Relaxed structures from a DFT study of Co on W's site in free-standing monolayer 2H-WSe2

They can include metastable forms and reference structures, such as a clean host or a free molecule. Learned potentials proposed many of the starting structures, and made any amorphous part.

A slab (CoSe72W35, charge -2, net moment 3 μB), relaxed in r2SCAN+rVV10:
108
Lattice="19.7951 0 0 -9.8975 17.143 0 0 0 19" pbc="T T F"
Se 8.237 10.449 7.74
Se 11.559 10.449 7.74
Se -6.559 13.296 7.705
Se 6.56 13.296 7.706
Se 9.898 13.288 7.692
Se -8.185 16.139 7.674
Se 8.187 16.14 7.679
Se -4.92 16.18 7.728
Se 4.917 16.178 7.725
Se 3.23 1.932 7.829
Se 6.577 1.907 7.786
Se 9.898 1.903 7.779
Se 13.219 1.907 7.786
Se 16.569 1.931 7.834
Se -1.628 4.775 7.828
Se 1.628 4.772 7.83
Se 4.928 4.754 7.798
Se 8.24 4.75 7.782
Se 11.556 4.75 7.782
Se 14.869 4.753 7.799
Se -3.288 7.619 7.784
Se 0.001 7.623 7.802
Se 3.289 7.619 7.783
Se 6.588 7.6 7.771
Se 9.898 7.598 7.764
Se 13.209 7.6 7.771
Se -4.934 10.46 7.754
Se -1.642 10.473 7.769
Se 1.642 10.473 7.769
Se 4.935 10.46 7.754
Se -3.282 13.325 7.753
Se 0 13.332 7.761
Se 3.283 13.324 7.753
Se -1.646 16.193 7.769
Se 1.646 16.193 7.769
Se -0.001 1.782 8.068
Co 9.902 16.623 9.185
W 8.221 14.225 9.342
W 11.577 14.225 9.341
W 8.244 2.847 9.444
W 11.552 2.846 9.445
W 6.592 5.707 9.447
W 9.898 5.704 9.438
W 13.205 5.707 9.447
W -4.947 8.574 9.435
W 4.947 8.574 9.435
W 8.245 8.559 9.42
W 11.551 8.559 9.42
W -6.586 11.421 9.403
W -3.295 11.426 9.423
W 0 11.436 9.433
W 3.296 11.425 9.423
W 6.587 11.421 9.403
W 9.898 11.411 9.384
W -4.944 14.275 9.4
W -1.645 14.283 9.426
W 1.645 14.282 9.426
W 4.944 14.276 9.4
W -6.546 17.113 9.402
W -3.304 17.128 9.432
W -0.001 17.139 9.437
W 3.304 17.127 9.433
W 6.539 17.106 9.402
W 4.933 2.85 9.462
W 14.863 2.85 9.463
W -3.294 5.742 9.468
W 3.295 5.742 9.468
W -0.001 5.752 9.501
W -1.65 8.59 9.452
W 1.651 8.59 9.452
W -1.636 2.949 9.561
W 1.642 2.941 9.56
Se -8.342 16.233 10.902
Se 8.342 16.236 10.9
Se 9.898 13.331 11.019
Se 3.285 1.859 11.121
Se 6.593 1.888 11.107
Se 9.898 1.896 11.106
Se 13.203 1.887 11.108
Se 16.515 1.858 11.118
Se 4.947 4.76 11.121
Se 8.247 4.754 11.105
Se 11.549 4.754 11.105
Se 14.849 4.759 11.122
Se 6.602 7.622 11.097
Se 9.898 7.619 11.089
Se 13.194 7.622 11.097
Se -3.308 7.651 11.119
Se 0.001 7.67 11.135
Se 3.308 7.65 11.119
Se -4.955 10.487 11.087
Se -1.652 10.498 11.104
Se 1.653 10.498 11.103
Se 4.956 10.487 11.087
Se 8.252 10.48 11.064
Se 11.544 10.48 11.063
Se -6.611 13.336 11.059
Se -3.306 13.333 11.079
Se 0 13.339 11.097
Se 3.306 13.332 11.079
Se 6.612 13.336 11.059
Se -4.951 16.158 11.093
Se -1.653 16.182 11.096
Se 1.652 16.182 11.096
Se 4.948 16.156 11.097
Se 1.666 4.847 11.185
Se -1.666 4.851 11.188
Se 0 2.123 11.326

A slab (CoSe72W35, charge -2, net moment 5 μB), relaxed in HSE06:
108
Lattice="19.7233 0 0 -9.8616 17.0809 0 0 0 19" pbc="T T F"
Se 6.57 1.893 7.841
Se 9.862 1.895 7.84
Se 13.154 1.893 7.841
Se 4.924 4.742 7.842
Se 8.216 4.741 7.842
Se 11.508 4.741 7.842
Se 14.799 4.742 7.842
Se -1.644 4.791 7.822
Se 1.645 4.792 7.822
Se -3.288 7.605 7.838
Se 0 7.613 7.838
Se 3.289 7.605 7.838
Se 6.572 7.589 7.84
Se 9.862 7.588 7.84
Se 13.151 7.589 7.84
Se -4.926 10.437 7.836
Se -1.642 10.444 7.837
Se 1.642 10.444 7.836
Se 4.926 10.437 7.836
Se 8.215 10.434 7.842
Se 11.509 10.434 7.842
Se -6.563 13.274 7.837
Se -3.28 13.279 7.839
Se 0 13.283 7.836
Se 3.28 13.279 7.839
Se 6.563 13.274 7.836
Se 9.862 13.274 7.834
Se -4.9 16.115 7.824
Se -1.637 16.127 7.838
Se 1.637 16.127 7.838
Se 4.9 16.115 7.823
Se 3.263 1.882 7.863
Se 16.46 1.882 7.863
Se 0 1.957 7.861
Se -8.19 16.118 7.863
Se 8.191 16.118 7.863
W 4.928 2.843 9.5
W 8.217 2.842 9.5
W 11.506 2.842 9.5
W 14.796 2.843 9.5
W -1.651 2.937 9.5
W 1.651 2.937 9.5
W -3.284 5.715 9.5
W 0 5.724 9.5
W 3.285 5.715 9.5
W 6.57 5.692 9.5
W 9.862 5.69 9.5
W 13.154 5.692 9.5
W -4.93 8.546 9.5
W 4.93 8.546 9.5
W 8.216 8.534 9.5
W 11.507 8.534 9.5
W -1.645 8.555 9.5
W 1.645 8.555 9.5
W -6.559 11.379 9.5
W -3.283 11.384 9.5
W 0 11.391 9.5
W 3.283 11.384 9.5
W 6.559 11.379 9.5
W 9.862 11.381 9.5
W -4.914 14.229 9.5
W -1.637 14.229 9.5
W 1.637 14.229 9.5
W 4.915 14.229 9.5
W 8.213 14.18 9.5
W 11.51 14.18 9.5
W -6.517 17.032 9.5
W 6.518 17.032 9.5
W -3.275 17.07 9.5
W 0 17.077 9.5
W 3.276 17.07 9.5
Co 9.863 17.074 9.5
Se 3.263 1.883 11.137
Se 16.46 1.882 11.138
Se 0 1.957 11.139
Se -8.19 16.117 11.137
Se 8.191 16.118 11.137
Se 6.57 1.893 11.159
Se 9.862 1.895 11.16
Se 13.154 1.893 11.159
Se 4.924 4.742 11.159
Se 8.216 4.741 11.158
Se 11.508 4.741 11.158
Se 14.799 4.742 11.159
Se -1.644 4.791 11.178
Se 1.645 4.792 11.178
Se -3.288 7.605 11.162
Se 0 7.613 11.162
Se 3.289 7.605 11.162
Se 6.572 7.589 11.16
Se 9.862 7.588 11.16
Se 13.151 7.589 11.16
Se -4.926 10.437 11.164
Se -1.642 10.444 11.163
Se 1.642 10.444 11.164
Se 4.926 10.437 11.164
Se 8.214 10.434 11.158
Se 11.509 10.434 11.158
Se -6.563 13.274 11.164
Se -3.28 13.279 11.161
Se 0 13.283 11.164
Se 3.28 13.279 11.161
Se 6.563 13.274 11.164
Se 9.862 13.274 11.166
Se -4.9 16.115 11.177
Se -1.637 16.127 11.162
Se 1.637 16.127 11.162
Se 4.9 16.115 11.177

A slab (CoSe72W35, charge -2, net moment 1 μB), relaxed in HSE06:
108
Lattice="19.7233 0 0 -9.8616 17.0809 0 0 0 19" pbc="T T F"
Se 8.206 10.426 7.749
Se 11.517 10.422 7.745
Se -6.507 13.23 7.705
Se 6.535 13.261 7.712
Se 9.861 13.274 7.706
Se -8.085 16.063 7.657
Se -4.867 16.111 7.728
Se 4.905 16.141 7.742
Se 8.156 16.131 7.709
Se 3.215 1.926 7.845
Se 6.553 1.902 7.795
Se 9.854 1.9 7.788
Se 13.147 1.907 7.8
Se 16.445 1.964 7.814
Se 4.907 4.738 7.809
Se 8.205 4.74 7.792
Se 11.502 4.743 7.79
Se 14.796 4.756 7.812
Se -3.273 7.578 7.795
Se -0.002 7.568 7.819
Se 3.272 7.578 7.8
Se 6.561 7.579 7.781
Se 9.856 7.582 7.773
Se 13.154 7.583 7.781
Se -4.905 10.412 7.762
Se -1.628 10.421 7.781
Se 1.64 10.424 7.781
Se 4.917 10.424 7.766
Se -3.253 13.265 7.759
Se 0.009 13.276 7.772
Se 3.276 13.281 7.767
Se -1.627 16.13 7.776
Se 1.641 16.135 7.777
Se -1.629 4.709 7.864
Se 1.611 4.712 7.858
Se -0.024 1.635 8.157
Co 9.931 16.458 9.161
W -8.142 14.19 9.334
W 8.167 14.224 9.344
W 16.349 0.064 9.414
W 8.209 2.841 9.45
W 9.854 5.693 9.444
W -4.925 8.538 9.441
W 4.927 8.542 9.442
W 8.212 8.541 9.426
W 11.503 8.543 9.425
W -6.554 11.372 9.405
W -3.274 11.376 9.428
W 0.007 11.386 9.441
W 3.285 11.385 9.431
W 6.566 11.392 9.408
W 9.864 11.387 9.383
W -4.907 14.212 9.4
W -1.629 14.226 9.431
W 1.641 14.234 9.433
W 4.936 14.232 9.407
W -6.476 17.052 9.399
W -3.276 17.064 9.436
W 0.003 17.077 9.443
W 3.283 17.065 9.44
W 4.918 2.843 9.471
W 11.491 2.848 9.451
W 14.78 2.861 9.473
W -3.287 5.715 9.48
W -0.002 5.703 9.517
W 3.278 5.703 9.479
W 6.565 5.692 9.454
W 13.138 5.701 9.455
W -1.645 8.544 9.461
W 1.641 8.546 9.461
W 1.617 2.887 9.593
W 18.01 2.866 9.584
Se -8.257 16.16 10.896
Se 8.34 16.241 10.862
Se 9.868 13.323 10.996
Se 3.288 1.845 11.13
Se 6.572 1.88 11.11
Se 9.853 1.892 11.109
Se 13.127 1.887 11.11
Se 4.93 4.743 11.128
Se 8.213 4.743 11.107
Se 11.493 4.748 11.11
Se 14.774 4.763 11.128
Se -3.296 7.613 11.126
Se -0.002 7.623 11.14
Se 3.294 7.612 11.122
Se 6.577 7.602 11.1
Se 9.857 7.604 11.09
Se 13.138 7.608 11.1
Se -4.929 10.443 11.088
Se -1.64 10.45 11.106
Se 1.651 10.452 11.108
Se 4.94 10.452 11.088
Se 8.227 10.46 11.062
Se 11.499 10.458 11.063
Se -6.567 13.279 11.057
Se -3.281 13.276 11.081
Se 0.007 13.284 11.099
Se 3.3 13.29 11.08
Se 6.593 13.305 11.063
Se -4.907 16.087 11.094
Se -1.636 16.119 11.099
Se 1.646 16.124 11.103
Se 4.937 16.114 11.097
Se 16.373 1.884 11.164
Se -1.672 4.793 11.188
Se 1.654 4.804 11.196
Se -0.023 2.075 11.343

A slab (CoSe72W35, charge -2, net moment 3 μB), relaxed in HSE06:
108
Lattice="19.7233 0 0 -9.8616 17.0809 0 0 0 19" pbc="T T F"
Se 6.571 1.895 7.841
Se 9.861 1.896 7.84
Se 13.154 1.894 7.84
Se 4.924 4.743 7.842
Se 8.216 4.742 7.841
Se 11.508 4.742 7.842
Se 14.799 4.743 7.841
Se -1.646 4.807 7.81
Se 1.643 4.783 7.827
Se -3.289 7.608 7.838
Se 0.001 7.614 7.839
Se 3.287 7.603 7.836
Se 6.572 7.59 7.841
Se 9.861 7.589 7.84
Se 13.15 7.59 7.84
Se -4.925 10.437 7.835
Se -1.642 10.445 7.836
Se 1.641 10.444 7.836
Se 4.925 10.435 7.836
Se 8.215 10.436 7.843
Se 11.509 10.435 7.842
Se -6.557 13.268 7.834
Se -3.279 13.28 7.838
Se -0.001 13.283 7.836
Se 3.276 13.276 7.838
Se 6.558 13.272 7.836
Se 9.863 13.279 7.838
Se -4.902 16.119 7.829
Se -1.638 16.127 7.837
Se 1.634 16.127 7.839
Se 4.888 16.109 7.818
Se 3.269 1.885 7.855
Se 16.467 1.878 7.873
Se -0.012 1.955 7.869
Se -8.176 16.105 7.851
Se 8.175 16.115 7.866
W 4.927 2.842 9.5
W 8.218 2.843 9.5
W 11.506 2.841 9.5
W 14.795 2.846 9.5
W 1.661 2.922 9.5
W -1.647 2.971 9.5
W -3.284 5.718 9.5
W -0.006 5.724 9.5
W 3.283 5.715 9.5
W 6.571 5.692 9.5
W 9.861 5.691 9.5
W 13.154 5.693 9.5
W -4.931 8.547 9.5
W 4.928 8.544 9.5
W 8.216 8.536 9.5
W 11.507 8.535 9.5
W -1.644 8.556 9.5
W 1.646 8.554 9.5
W -6.558 11.378 9.5
W -3.282 11.384 9.5
W -0.001 11.39 9.5
W 3.281 11.382 9.5
W 6.557 11.378 9.5
W 9.863 11.383 9.5
W -4.914 14.226 9.5
W -1.637 14.23 9.5
W 1.635 14.228 9.5
W 4.908 14.228 9.5
W 8.205 14.177 9.501
W 11.526 14.183 9.5
Co -9.792 17.042 9.5
W -6.525 17.046 9.5
W 6.497 17.017 9.501
W -3.274 17.071 9.5
W -0.003 17.078 9.5
W 3.273 17.07 9.5
Se 3.269 1.885 11.145
Se 16.467 1.878 11.127
Se -0.012 1.955 11.131
Se -8.176 16.105 11.15
Se 8.175 16.115 11.136
Se 6.571 1.895 11.159
Se 9.861 1.896 11.16
Se 13.154 1.895 11.16
Se 4.924 4.743 11.158
Se 8.216 4.742 11.159
Se 11.508 4.742 11.157
Se 14.799 4.744 11.159
Se -1.647 4.807 11.19
Se 1.643 4.784 11.173
Se -3.289 7.608 11.162
Se 0.001 7.614 11.161
Se 3.287 7.603 11.164
Se 6.572 7.589 11.16
Se 9.861 7.589 11.16
Se 13.151 7.59 11.16
Se -4.925 10.437 11.165
Se -1.642 10.445 11.164
Se 1.641 10.443 11.164
Se 4.925 10.435 11.165
Se 8.215 10.436 11.158
Se 11.509 10.434 11.158
Se -6.557 13.268 11.166
Se -3.279 13.28 11.162
Se -0.001 13.283 11.164
Se 3.276 13.276 11.162
Se 6.558 13.271 11.165
Se 9.864 13.279 11.163
Se -4.902 16.119 11.171
Se -1.638 16.127 11.163
Se 1.633 16.127 11.161
Se 4.888 16.109 11.183

A slab (CoSe72W35, charge +2, net moment 1 μB), relaxed in HSE06:
108
Lattice="19.7233 0 0 -9.8616 17.0809 0 0 0 19" pbc="T T F"
Se 3.274 1.892 7.84
Se 6.57 1.896 7.839
Se 9.863 1.896 7.832
Se 13.157 1.896 7.839
Se 16.453 1.892 7.84
Se 4.932 4.744 7.834
Se 8.219 4.737 7.837
Se 11.508 4.737 7.837
Se 14.795 4.744 7.834
Se -1.643 4.791 7.821
Se 1.646 4.791 7.821
Se -3.289 7.601 7.837
Se 0.002 7.615 7.834
Se 3.293 7.601 7.837
Se 6.575 7.581 7.833
Se 9.863 7.577 7.835
Se 13.151 7.581 7.833
Se -4.932 10.434 7.836
Se -1.643 10.447 7.835
Se 1.646 10.447 7.835
Se 4.935 10.435 7.836
Se 8.214 10.414 7.837
Se 11.513 10.414 7.836
Se 9.863 13.237 7.828
Se -6.561 13.271 7.81
Se -3.288 13.286 7.842
Se 0.002 13.29 7.834
Se 3.292 13.286 7.843
Se 6.564 13.271 7.81
Se -4.931 16.118 7.818
Se -1.646 16.136 7.839
Se 1.649 16.136 7.839
Se 4.935 16.118 7.817
Se 0.001 1.933 7.897
Se -8.314 16.153 7.962
Se 8.317 16.153 7.962
W 9.863 0.007 9.5
Co 0.001 0.18 9.5
W 4.922 2.848 9.5
W 8.22 2.839 9.5
W 11.507 2.839 9.5
W 14.805 2.848 9.5
W -1.647 2.919 9.5
W 1.651 2.918 9.5
W -3.29 5.7 9.5
W 0.002 5.719 9.5
W 3.293 5.7 9.5
W 6.573 5.687 9.5
W 9.863 5.684 9.5
W 13.154 5.687 9.5
W 4.939 8.538 9.5
W 8.217 8.522 9.5
W 11.51 8.522 9.5
W 14.788 8.538 9.5
W -1.644 8.552 9.5
W 1.648 8.552 9.5
W -6.574 11.386 9.5
W -3.29 11.385 9.5
W 0.002 11.395 9.5
W 3.294 11.385 9.5
W 6.577 11.386 9.5
W 9.864 11.354 9.5
W 8.206 14.131 9.5
W 11.521 14.132 9.5
W -4.948 14.238 9.5
W -1.64 14.237 9.5
W 1.644 14.237 9.5
W 4.951 14.238 9.5
W -6.534 17.068 9.5
W -3.304 17.077 9.5
W 3.308 17.077 9.5
W 6.536 17.067 9.5
Se -8.314 16.153 11.038
Se 8.317 16.153 11.038
Se 0.002 1.934 11.103
Se 3.274 1.892 11.16
Se 6.57 1.896 11.161
Se 9.863 1.896 11.167
Se 13.157 1.896 11.161
Se 16.453 1.892 11.16
Se 4.932 4.744 11.166
Se 8.219 4.737 11.163
Se 11.508 4.737 11.163
Se 14.795 4.744 11.166
Se -1.643 4.791 11.178
Se 1.646 4.791 11.178
Se -3.289 7.601 11.163
Se 0.002 7.615 11.165
Se 3.293 7.601 11.163
Se 6.575 7.581 11.166
Se 9.863 7.577 11.165
Se 13.152 7.581 11.166
Se -4.931 10.434 11.164
Se -1.643 10.447 11.164
Se 1.646 10.447 11.164
Se 4.935 10.434 11.164
Se 8.214 10.414 11.163
Se 11.513 10.414 11.164
Se 9.863 13.237 11.172
Se -6.561 13.271 11.19
Se -3.288 13.286 11.157
Se 0.002 13.29 11.166
Se 3.292 13.286 11.157
Se 6.564 13.271 11.19
Se -4.931 16.118 11.182
Se -1.646 16.136 11.16
Se 1.649 16.136 11.16
Se 4.935 16.118 11.182

A slab (CoSe72W35, charge +1, net moment 2 μB), relaxed in HSE06:
108
Lattice="19.7233 0 0 -9.8616 17.0809 0 0 0 19" pbc="T T F"
Se 6.56 1.892 7.836
Se 9.851 1.898 7.835
Se 13.133 1.901 7.837
Se 16.417 1.921 7.837
Se 4.918 4.732 7.838
Se 8.206 4.739 7.839
Se 11.494 4.745 7.837
Se -1.657 4.786 7.82
Se 1.634 4.776 7.823
Se 14.778 4.756 7.837
Se -3.293 7.601 7.834
Se -0.001 7.605 7.838
Se 3.288 7.596 7.839
Se 6.569 7.585 7.835
Se 9.854 7.586 7.837
Se 13.142 7.59 7.835
Se -4.923 10.427 7.835
Se -1.636 10.439 7.835
Se 1.649 10.442 7.834
Se 4.936 10.44 7.838
Se 8.217 10.432 7.838
Se 11.506 10.427 7.836
Se -6.537 13.249 7.824
Se -3.267 13.272 7.835
Se 0.01 13.284 7.835
Se 3.293 13.288 7.841
Se 6.571 13.288 7.824
Se 9.867 13.275 7.837
Se -4.889 16.102 7.821
Se -1.633 16.128 7.838
Se 1.646 16.135 7.837
Se 4.922 16.128 7.817
Se -0.034 1.917 7.885
Se 3.239 1.872 7.861
Se -8.172 16.083 7.868
Se 8.281 16.184 7.934
W 9.864 0.003 9.5
W 13.152 0 9.5
W 16.37 0.023 9.5
W 4.912 2.832 9.5
W 8.205 2.839 9.5
W 11.491 2.847 9.5
W 1.603 2.912 9.5
W 14.772 2.858 9.5
W 18.021 2.924 9.501
W -3.296 5.711 9.5
W -0.006 5.706 9.5
W 3.28 5.694 9.5
W 6.561 5.688 9.5
W 9.851 5.69 9.5
W 13.136 5.698 9.5
W -1.647 8.546 9.5
W 1.646 8.549 9.5
W 4.935 8.54 9.499
W 8.211 8.533 9.499
W 11.5 8.535 9.5
W 14.788 8.538 9.5
W -6.565 11.369 9.5
W -3.28 11.379 9.5
W 0.007 11.388 9.5
W 3.292 11.387 9.5
W 6.58 11.395 9.499
W 9.865 11.377 9.499
W -8.169 14.169 9.499
W -4.908 14.217 9.499
W -1.631 14.229 9.5
W 1.647 14.238 9.5
W 4.943 14.243 9.5
W 8.205 14.201 9.499
Co -9.756 16.926 9.498
W -6.522 17.008 9.5
W -3.282 17.075 9.5
Se -0.034 1.919 11.117
Se 3.239 1.872 11.139
Se -8.174 16.084 11.13
Se 8.283 16.184 11.064
Se 6.56 1.892 11.163
Se 9.851 1.898 11.164
Se 13.133 1.901 11.163
Se 16.417 1.92 11.164
Se 4.918 4.732 11.161
Se 8.206 4.74 11.16
Se 11.493 4.745 11.163
Se -1.657 4.787 11.18
Se 1.635 4.777 11.177
Se 14.778 4.756 11.163
Se -3.293 7.601 11.165
Se -0.001 7.605 11.161
Se 3.289 7.596 11.16
Se 6.569 7.585 11.164
Se 9.854 7.586 11.162
Se 13.142 7.59 11.164
Se -4.923 10.428 11.165
Se -1.636 10.439 11.164
Se 1.649 10.442 11.165
Se 4.936 10.44 11.161
Se 8.217 10.432 11.161
Se 11.506 10.427 11.163
Se -6.537 13.25 11.175
Se -3.267 13.272 11.164
Se 0.01 13.284 11.164
Se 3.293 13.287 11.158
Se 6.572 13.288 11.175
Se 9.867 13.275 11.161
Se -4.889 16.102 11.178
Se -1.633 16.128 11.161
Se 1.645 16.135 11.163
Se 4.922 16.128 11.183

A slab (CoSe72W35, charge +2, net moment 1 μB), relaxed in HSE06:
108
Lattice="19.7233 0 0 -9.8616 17.0809 0 0 0 19" pbc="T T F"
Se 6.569 1.897 7.836
Se 9.863 1.897 7.833
Se 13.157 1.897 7.837
Se 4.93 4.741 7.836
Se 8.218 4.738 7.838
Se 11.507 4.738 7.838
Se 14.795 4.741 7.836
Se -1.648 4.803 7.817
Se 1.649 4.803 7.817
Se -3.292 7.604 7.837
Se 0.001 7.616 7.837
Se 3.294 7.604 7.837
Se 6.576 7.583 7.833
Se 9.862 7.579 7.836
Se 13.149 7.583 7.833
Se -4.93 10.433 7.836
Se -1.643 10.446 7.834
Se 1.645 10.446 7.834
Se 4.932 10.433 7.836
Se 8.217 10.42 7.837
Se 11.508 10.419 7.836
Se -6.557 13.263 7.823
Se -3.282 13.281 7.838
Se 0.001 13.288 7.834
Se 3.284 13.281 7.839
Se 6.558 13.263 7.823
Se 9.862 13.257 7.833
Se -4.913 16.113 7.819
Se -1.643 16.134 7.84
Se 1.645 16.134 7.84
Se 4.915 16.112 7.818
Se 3.256 1.889 7.853
Se 16.47 1.889 7.853
Se 0.001 1.961 7.875
Se -8.241 16.121 7.901
Se 8.242 16.121 7.902
W 6.564 0 9.5
W 9.863 0.007 9.5
W 13.162 0 9.5
W 4.923 2.842 9.5
W 8.217 2.838 9.5
W 11.508 2.838 9.5
W 14.803 2.843 9.5
W -1.639 2.947 9.5
W 1.642 2.946 9.5
W -3.29 5.704 9.5
W 0.001 5.716 9.5
W 3.291 5.704 9.5
W 6.571 5.689 9.5
W 9.863 5.685 9.5
W 13.154 5.689 9.5
W 4.94 8.539 9.501
W 8.218 8.526 9.501
W 11.507 8.526 9.501
W 14.785 8.539 9.5
W -1.647 8.554 9.5
W 1.649 8.554 9.5
W -3.288 11.384 9.501
W 0.001 11.393 9.501
W 3.29 11.384 9.501
W 6.576 11.378 9.501
W 9.863 11.366 9.501
W 13.149 11.378 9.501
W -4.931 14.231 9.501
W -1.64 14.234 9.501
W 1.642 14.235 9.501
W 4.933 14.231 9.501
W 8.197 14.167 9.501
W 11.528 14.169 9.501
W -6.531 17.038 9.501
W 6.531 17.038 9.5
Co 9.864 16.963 9.501
Se 3.255 1.889 11.148
Se 16.47 1.889 11.147
Se 0.001 1.959 11.122
Se -8.24 16.121 11.101
Se 8.242 16.121 11.1
Se 6.569 1.897 11.164
Se 9.863 1.897 11.168
Se 13.157 1.897 11.164
Se 4.93 4.741 11.164
Se 8.218 4.738 11.163
Se 11.507 4.738 11.163
Se 14.795 4.741 11.165
Se -1.647 4.802 11.183
Se 1.649 4.802 11.183
Se -3.292 7.603 11.164
Se 0.001 7.616 11.164
Se 3.294 7.603 11.164
Se 6.576 7.583 11.168
Se 9.863 7.579 11.165
Se 13.149 7.583 11.167
Se -4.93 10.433 11.165
Se -1.643 10.446 11.166
Se 1.645 10.446 11.167
Se 4.932 10.433 11.166
Se 8.217 10.419 11.165
Se 11.508 10.419 11.165
Se -6.556 13.263 11.178
Se -3.282 13.281 11.163
Se 0.001 13.288 11.167
Se 3.284 13.281 11.162
Se 6.558 13.263 11.179
Se 9.862 13.256 11.168
Se -4.913 16.113 11.182
Se -1.643 16.134 11.161
Se 1.645 16.135 11.161
Se 4.914 16.112 11.183

A slab (CoSe72W35, charge -1, net moment 4 μB), relaxed in HSE06:
108
Lattice="19.7233 0 0 -9.8616 17.0809 0 0 0 19" pbc="T T F"
Se 6.576 1.898 7.84
Se 9.865 1.897 7.839
Se 13.156 1.894 7.84
Se 4.932 4.749 7.839
Se 8.221 4.744 7.84
Se 11.51 4.742 7.841
Se 14.8 4.74 7.841
Se -1.642 4.78 7.832
Se 1.653 4.793 7.824
Se -3.288 7.6 7.837
Se 0 7.609 7.837
Se 3.289 7.605 7.836
Se 6.576 7.591 7.839
Se 9.864 7.59 7.84
Se 13.151 7.589 7.839
Se -4.927 10.435 7.837
Se -1.644 10.442 7.836
Se 1.638 10.442 7.836
Se 4.92 10.43 7.836
Se 8.215 10.434 7.839
Se 11.506 10.437 7.84
Se -6.555 13.271 7.829
Se -3.281 13.281 7.839
Se -0.004 13.284 7.836
Se 3.272 13.276 7.837
Se 6.538 13.252 7.825
Se -4.909 16.121 7.828
Se -1.639 16.13 7.837
Se 1.636 16.128 7.837
Se 4.901 16.113 7.832
Se 3.279 1.895 7.853
Se 16.465 1.882 7.855
Se 0.022 1.956 7.859
Se 9.86 13.292 7.852
Se -8.2 16.122 7.864
Se 8.178 16.083 7.859
W 9.862 -0.001 9.5
Co 19.673 0.027 9.5
W 8.222 2.845 9.5
W 11.51 2.843 9.5
W 14.803 2.84 9.5
W -1.63 2.905 9.5
W 1.661 2.93 9.5
W 4.934 2.852 9.5
W -3.287 5.708 9.5
W 0.005 5.72 9.5
W 3.292 5.717 9.5
W 6.576 5.695 9.5
W 9.865 5.692 9.5
W 13.155 5.691 9.5
W -4.93 8.541 9.5
W 4.929 8.541 9.5
W 8.218 8.538 9.5
W 11.509 8.537 9.5
W -1.645 8.551 9.5
W 1.644 8.551 9.5
W -6.565 11.382 9.5
W -3.284 11.384 9.5
W -0.003 11.389 9.5
W 3.278 11.382 9.5
W 6.557 11.371 9.5
W 9.859 11.382 9.5
W -8.18 14.194 9.5
W -4.921 14.228 9.5
W -1.64 14.233 9.5
W 1.634 14.23 9.5
W 4.911 14.216 9.5
W 8.156 14.178 9.5
W 6.531 17.039 9.5
W -6.52 17.066 9.5
W -3.278 17.075 9.5
W 3.274 17.074 9.5
Se 3.279 1.895 11.147
Se 16.465 1.882 11.146
Se 0.022 1.956 11.141
Se 9.86 13.292 11.148
Se -8.2 16.122 11.135
Se 8.179 16.083 11.142
Se 6.576 1.898 11.16
Se 9.865 1.897 11.161
Se 13.156 1.894 11.161
Se 4.932 4.749 11.161
Se 8.22 4.743 11.16
Se 11.51 4.742 11.16
Se 14.8 4.74 11.16
Se -1.642 4.78 11.168
Se 1.653 4.793 11.176
Se -3.288 7.6 11.163
Se 0 7.609 11.163
Se 3.289 7.605 11.165
Se 6.576 7.591 11.161
Se 9.864 7.59 11.16
Se 13.151 7.589 11.161
Se -4.927 10.435 11.163
Se -1.644 10.442 11.164
Se 1.638 10.442 11.164
Se 4.92 10.43 11.165
Se 8.215 10.434 11.161
Se 11.506 10.437 11.16
Se -6.555 13.272 11.171
Se -3.281 13.281 11.161
Se -0.004 13.284 11.164
Se 3.272 13.276 11.163
Se 6.538 13.252 11.176
Se -4.909 16.121 11.171
Se -1.64 16.13 11.163
Se 1.636 16.128 11.163
Se 4.901 16.113 11.169
